Relaxed structures: R-3m SrSn2As2(0001) on I4/mmm NbGa3(101)

7 cells of SrSn2As2(0001) on 6 of NbGa3(101), with [10-10] along [1-3-1]; the film is strained by +3.5% and −4.2% in the plane and +0.9% along its normal. The learned potential PET-MAD placed the film on the substrate, for up to three pairs of terminations. DFT then relaxed up to 6 Å on each side of the interface, with the rest of the substrate held and the rest of the film rigid, and the same atoms of each slab alone.

The interface (28 As, 72 Ga, 24 Nb, 28 Sn and 14 Sr atoms), relaxed in r2SCAN+rVV10:
166
Lattice="5.6684 4.738 0 -11.3368 9.476 0 0 0 44.8" pbc="T T F"
Ga -1.885 3.712 7.217
Ga 1.894 3.712 7.217
Ga -7.553 8.45 7.217
Ga -3.774 8.45 7.217
Ga 0.005 8.45 7.217
Ga -5.664 13.188 7.217
Ga 0.001 2.054 7.867
Ga -5.667 6.792 7.867
Ga -1.888 6.792 7.867
Ga 1.891 6.792 7.867
Ga -7.556 11.53 7.867
Ga -3.778 11.53 7.867
Nb -3.777 4.943 8.828
Nb 0.002 4.943 8.828
Nb 3.781 4.943 8.828
Nb -9.446 9.681 8.828
Nb -5.667 9.681 8.828
Nb -1.888 9.681 8.828
Ga -1.888 2.938 9.758
Ga 1.891 2.938 9.758
Ga -7.557 7.676 9.758
Ga -3.778 7.676 9.758
Ga 0.001 7.676 9.758
Ga -5.667 12.414 9.758
Ga 0.002 0.954 10.549
Ga -5.667 5.692 10.549
Ga -1.888 5.692 10.549
Ga 1.891 5.692 10.549
Ga -7.556 10.43 10.549
Ga -3.777 10.43 10.549
Ga -3.779 3.715 11.442
Ga 0 3.715 11.442
Ga 3.779 3.715 11.442
Ga -9.448 8.453 11.442
Ga -5.669 8.453 11.442
Ga -1.89 8.453 11.442
Nb -1.889 1.724 12.312
Nb 1.889 1.724 12.312
Nb -7.558 6.462 12.312
Nb -3.779 6.462 12.312
Nb 0 6.462 12.312
Nb -5.668 11.2 12.312
Ga -1.89 4.47 13.178
Ga 1.889 4.47 13.178
Ga -7.558 9.208 13.178
Ga -3.779 9.208 13.178
Ga 0 9.208 13.178
Ga -5.668 13.946 13.178
Ga 0 2.478 14.045
Ga -5.668 7.215 14.045
Ga -1.89 7.215 14.045
Ga 1.889 7.215 14.045
Ga -7.558 11.953 14.045
Ga -3.779 11.953 14.045
Ga -3.767 5.235 14.923
Ga 3.76 5.229 14.923
Ga -9.466 9.95 14.94
Ga -5.685 9.952 14.932
Ga -1.891 9.966 14.921
Ga 0.024 5.233 14.958
Nb 0.012 7.984 15.748
Nb -1.867 3.24 15.76
Nb 1.886 3.226 15.758
Nb -7.573 7.971 15.756
Nb -3.791 7.983 15.755
Nb -5.684 12.692 15.775
Ga -5.652 6.003 16.635
Ga -3.798 10.713 16.644
Ga -0.053 1.232 16.656
Ga -1.844 6.008 16.657
Ga 1.943 6.023 16.71
Ga -7.592 10.704 16.662
Ga -3.737 3.991 17.47
Ga 3.772 3.99 17.49
Ga -9.478 8.602 17.538
Ga -5.727 8.658 17.546
Ga -1.885 8.706 17.469
Ga 0.027 3.912 17.568
Ga 1.786 1.923 18.328
Ga -7.554 6.624 18.46
Ga -3.741 6.668 18.468
Ga 0.072 6.681 18.496
Ga -5.751 11.294 18.487
Ga -1.718 1.933 18.726
Nb -5.647 4.727 19.133
Nb -1.834 4.786 19.168
Nb 1.95 4.766 19.212
Nb -3.798 9.382 19.155
Nb -7.694 9.342 19.273
Nb -5.677 13.989 19.274
Ga -1.824 7.615 19.942
Ga 1.948 7.724 19.945
Ga -7.69 12.232 19.946
Ga -5.628 7.46 20.001
Ga -3.832 12.004 20.023
Ga -0.056 3.282 20.546
Sn -9.671 10.775 21.166
Sn -5.446 4.945 21.91
Sn -3.744 9.24 21.939
Sn -1.59 5.463 21.98
Sn 2.541 5.859 22.003
Sn -7.572 8.394 22.062
Sn -5.954 12.706 22.158
As -1.205 2.957 23.074
As -3.667 6.611 23.249
As 0.363 7.002 23.218
As -5.867 10.155 23.332
As -1.849 10.679 23.327
As 3.123 3.779 23.523
As -9.754 9.251 23.549
Sr -3.329 4.039 25.169
Sr 0.755 4.673 25.237
Sr -0.789 0.749 25.339
Sr -1.668 8.119 25.288
Sr -5.696 7.531 25.352
Sr -8.072 10.9 25.444
Sr -4.032 11.54 25.418
As 1.016 2.322 27.303
As -5.462 5.03 27.303
As -1.413 5.707 27.303
As 2.636 6.384 27.303
As -7.891 8.414 27.303
As -3.842 9.091 27.303
As -6.272 12.475 27.303
Sn -1.151 3.219 28.668
Sn 2.898 3.896 28.668
Sn -3.58 6.604 28.668
Sn 0.469 7.281 28.668
Sn -10.058 9.311 28.668
Sn -6.01 9.988 28.668
Sn -1.961 10.665 28.668
Sn -0.899 0.76 30.928
Sn -3.328 4.144 30.928
Sn 0.721 4.821 30.928
Sn -5.757 7.529 30.928
Sn -1.708 8.205 30.928
Sn -8.186 10.913 30.928
Sn -4.138 11.59 30.928
As 0.986 2.336 32.296
As -5.492 5.043 32.296
As -1.443 5.72 32.296
As 2.606 6.397 32.296
As -7.921 8.428 32.296
As -3.873 9.104 32.296
As -6.302 12.489 32.296
Sr -1.218 3.269 34.283
Sr 2.831 3.946 34.283
Sr -3.647 6.653 34.283
Sr 0.402 7.33 34.283
Sr -10.126 9.361 34.283
Sr -6.077 10.037 34.283
Sr -2.028 10.714 34.283
As -3.42 4.204 36.218
As 0.629 4.881 36.218
As 4.677 5.558 36.218
As -5.849 7.588 36.218
As -1.801 8.265 36.218
As -8.279 10.972 36.218
As -4.23 11.649 36.218
Sn 0.878 2.409 37.614
Sn -5.6 5.116 37.614
Sn -1.551 5.793 37.614
Sn 2.498 6.47 37.614
Sn -8.029 8.5 37.614
Sn -3.981 9.177 37.614
Sn -6.41 12.561 37.614

The strained slab of R-3m SrSn2As2(0001) alone (28 As, 28 Sn and 14 Sr atoms), relaxed in r2SCAN+rVV10:
70
Lattice="5.6684 4.738 0 -11.3368 9.476 0 0 0 28.8" pbc="T T F"
Sn 1.143 2.266 6.551
Sn -5.335 4.974 6.551
Sn -1.286 5.65 6.551
Sn 2.763 6.327 6.551
Sn -7.764 8.358 6.551
Sn -3.715 9.035 6.551
Sn -6.145 12.419 6.551
As -1.038 3.182 7.95
As 3.01 3.859 7.95
As -3.468 6.566 7.95
As 0.581 7.243 7.95
As -9.946 9.274 7.95
As -5.897 9.951 7.95
As -1.848 10.627 7.95
Sr -0.814 0.731 9.918
Sr -3.243 4.115 9.918
Sr 0.806 4.792 9.918
Sr -5.673 7.499 9.918
Sr -1.624 8.176 9.918
Sr -8.102 10.884 9.918
Sr -4.053 11.56 9.918
As 1.024 2.341 11.903
As -5.454 5.048 11.903
As -1.405 5.725 11.903
As 2.643 6.402 11.903
As -7.884 8.432 11.903
As -3.835 9.109 11.903
As -6.264 12.493 11.903
Sn -1.143 3.237 13.267
Sn 2.906 3.914 13.267
Sn -3.572 6.622 13.267
Sn 0.476 7.299 13.267
Sn -10.05 9.329 13.267
Sn -6.002 10.006 13.267
Sn -1.953 10.683 13.267
Sn -0.891 0.778 15.528
Sn -3.32 4.162 15.528
Sn 0.729 4.839 15.528
Sn -5.749 7.547 15.528
Sn -1.701 8.223 15.528
Sn -8.179 10.931 15.528
Sn -4.13 11.608 15.528
As 0.994 2.354 16.896
As -5.484 5.061 16.896
As -1.435 5.738 16.896
As 2.613 6.415 16.896
As -7.914 8.446 16.896
As -3.865 9.122 16.896
As -6.294 12.507 16.896
Sr -1.21 3.287 18.883
Sr 2.839 3.964 18.883
Sr -3.64 6.671 18.883
Sr 0.409 7.348 18.883
Sr -10.118 9.379 18.883
Sr -6.069 10.055 18.883
Sr -2.02 10.732 18.883
As -0.983 0.838 20.818
As -3.412 4.222 20.818
As 0.636 4.899 20.818
As -5.842 7.606 20.818
As -1.793 8.283 20.818
As -8.271 10.99 20.818
As -4.222 11.667 20.818
Sn 0.886 2.427 22.214
Sn -5.592 5.134 22.214
Sn -1.543 5.811 22.214
Sn 2.505 6.488 22.214
Sn -8.022 8.518 22.214
Sn -3.973 9.195 22.214
Sn -6.402 12.579 22.214

The interface (28 As, 72 Ga, 24 Nb, 28 Sn and 14 Sr atoms), relaxed in r2SCAN+rVV10:
166
Lattice="5.6684 4.738 0 -11.3368 9.476 0 0 0 44.8" pbc="T T F"
Ga 0.001 0.602 6.892
Ga -5.668 5.34 6.892
Ga -1.889 5.34 6.892
Ga 1.89 5.34 6.892
Ga -7.557 10.077 6.892
Ga -3.778 10.077 6.892
Nb -3.777 3.519 7.83
Nb 0.001 3.519 7.83
Nb 3.78 3.519 7.83
Nb -9.446 8.257 7.83
Nb -5.667 8.257 7.83
Nb -1.888 8.257 7.83
Ga -1.887 1.581 8.389
Ga 1.892 1.581 8.389
Ga -7.555 6.319 8.389
Ga -3.776 6.319 8.389
Ga 0.003 6.319 8.389
Ga -5.666 11.057 8.389
Ga -1.887 4.323 9.485
Ga 1.892 4.323 9.485
Ga -7.555 9.061 9.485
Ga -3.776 9.061 9.485
Ga 0.003 9.061 9.485
Ga -5.666 13.799 9.485
Ga 0 2.233 10.312
Ga -5.668 6.971 10.312
Ga -1.889 6.971 10.312
Ga 1.89 6.971 10.312
Ga -7.558 11.709 10.312
Ga -3.779 11.709 10.312
Nb -3.779 4.956 11.252
Nb 0 4.956 11.252
Nb 3.779 4.956 11.252
Nb -9.447 9.694 11.252
Nb -5.669 9.694 11.252
Nb -1.89 9.694 11.252
Ga -1.889 2.963 12.076
Ga 1.889 2.963 12.076
Ga -7.558 7.701 12.076
Ga -3.779 7.701 12.076
Ga 0 7.701 12.076
Ga -5.668 12.439 12.076
Ga 0 0.971 12.942
Ga -5.668 5.708 12.942
Ga -1.89 5.708 12.942
Ga 1.889 5.708 12.942
Ga -7.558 10.446 12.942
Ga -3.779 10.446 12.942
Ga -3.779 3.716 13.809
Ga 0 3.716 13.809
Ga 3.779 3.716 13.809
Ga -9.447 8.454 13.809
Ga -5.668 8.454 13.809
Ga -1.889 8.454 13.809
Nb -1.893 1.717 14.668
Nb 1.891 1.716 14.674
Nb -7.559 6.466 14.664
Nb -3.779 6.474 14.661
Nb -0.002 6.462 14.662
Nb -5.67 11.199 14.672
Ga -1.87 4.467 15.556
Ga 1.882 4.453 15.573
Ga -7.551 9.198 15.563
Ga -3.777 9.198 15.553
Ga -0.009 9.198 15.552
Ga -5.673 13.939 15.572
Ga -0.016 2.45 16.408
Ga -5.679 7.206 16.416
Ga -1.874 7.192 16.423
Ga 1.876 7.166 16.409
Ga -7.559 11.936 16.429
Ga -3.787 11.922 16.433
Ga -3.782 5.227 17.219
Ga 3.76 5.17 17.347
Ga -9.424 9.931 17.291
Ga -5.654 9.934 17.305
Ga -1.909 9.953 17.286
Ga 0.01 5.164 17.393
Nb -1.935 3.2 18.08
Nb 1.854 3.167 18.122
Nb -7.568 7.926 18.141
Nb -3.772 7.933 18.122
Nb 0.032 7.963 18.124
Nb -5.679 12.674 18.143
Ga -0.083 1.256 19.043
Ga -1.8 6.09 19.034
Ga 1.87 6.016 19.059
Ga -5.719 6.066 19.058
Ga -7.459 10.77 19.135
Ga -3.835 10.794 19.167
Ga -3.745 4.471 19.769
Ga -1.898 8.941 19.825
Ga -5.655 8.835 19.889
Ga -9.48 9.226 19.909
Ga -0.138 3.769 19.98
Ga 3.642 4.062 20.026
Sn 1.128 5.187 21.974
Sn -3.832 12.301 22.147
Sn -0.666 1.249 22.173
Sn -7.857 11.487 22.233
Sn -3.034 4.657 22.381
Sn -5.499 8.177 22.492
Sn -1.513 8.769 22.461
As -1.102 6.29 23.513
As 1.263 2.879 23.573
As -5.269 5.629 23.624
As -6.005 13.09 23.645
As 2.893 7.038 23.653
As -7.682 9.031 23.735
As -3.64 9.656 23.781
Sr -0.911 3.857 25.617
Sr 3.096 4.538 25.573
Sr -9.874 9.958 25.634
Sr -7.451 6.569 25.677
Sr -3.359 7.201 25.662
Sr 0.684 7.904 25.653
Sr -5.829 10.644 25.659
As -0.735 1.406 27.618
As -3.164 4.79 27.618
As 0.885 5.467 27.618
As -5.593 8.174 27.618
As -1.544 8.851 27.618
As -8.023 11.559 27.618
As -3.974 12.236 27.618
Sn 1.147 2.98 28.982
Sn -5.331 5.687 28.982
Sn -1.282 6.364 28.982
Sn 2.767 7.041 28.982
Sn -7.76 9.071 28.982
Sn -3.711 9.748 28.982
Sn -6.141 13.132 28.982
Sn -1.03 3.905 31.243
Sn 3.019 4.581 31.243
Sn -7.508 6.612 31.243
Sn -3.459 7.289 31.243
Sn 0.59 7.966 31.243
Sn -9.937 9.996 31.243
Sn -5.888 10.673 31.243
As -0.765 1.419 32.611
As -3.194 4.804 32.611
As 0.855 5.48 32.611
As -5.623 8.188 32.611
As -1.575 8.865 32.611
As -8.053 11.572 32.611
As -4.004 12.249 32.611
Sr 1.08 3.029 34.598
Sr -5.398 5.737 34.598
Sr -1.349 6.413 34.598
Sr 2.699 7.09 34.598
Sr -7.828 9.121 34.598
Sr -3.779 9.798 34.598
Sr -6.208 13.182 34.598
As -1.122 3.964 36.533
As 2.927 4.641 36.533
As -7.6 6.671 36.533
As -3.551 7.348 36.533
As 0.497 8.025 36.533
As -10.03 10.056 36.533
As -5.981 10.733 36.533
Sn -0.873 1.492 37.929
Sn -3.302 4.876 37.929
Sn 0.747 5.553 37.929
Sn -5.731 8.261 37.929
Sn -1.683 8.937 37.929
Sn -8.161 11.645 37.929
Sn -4.112 12.322 37.929
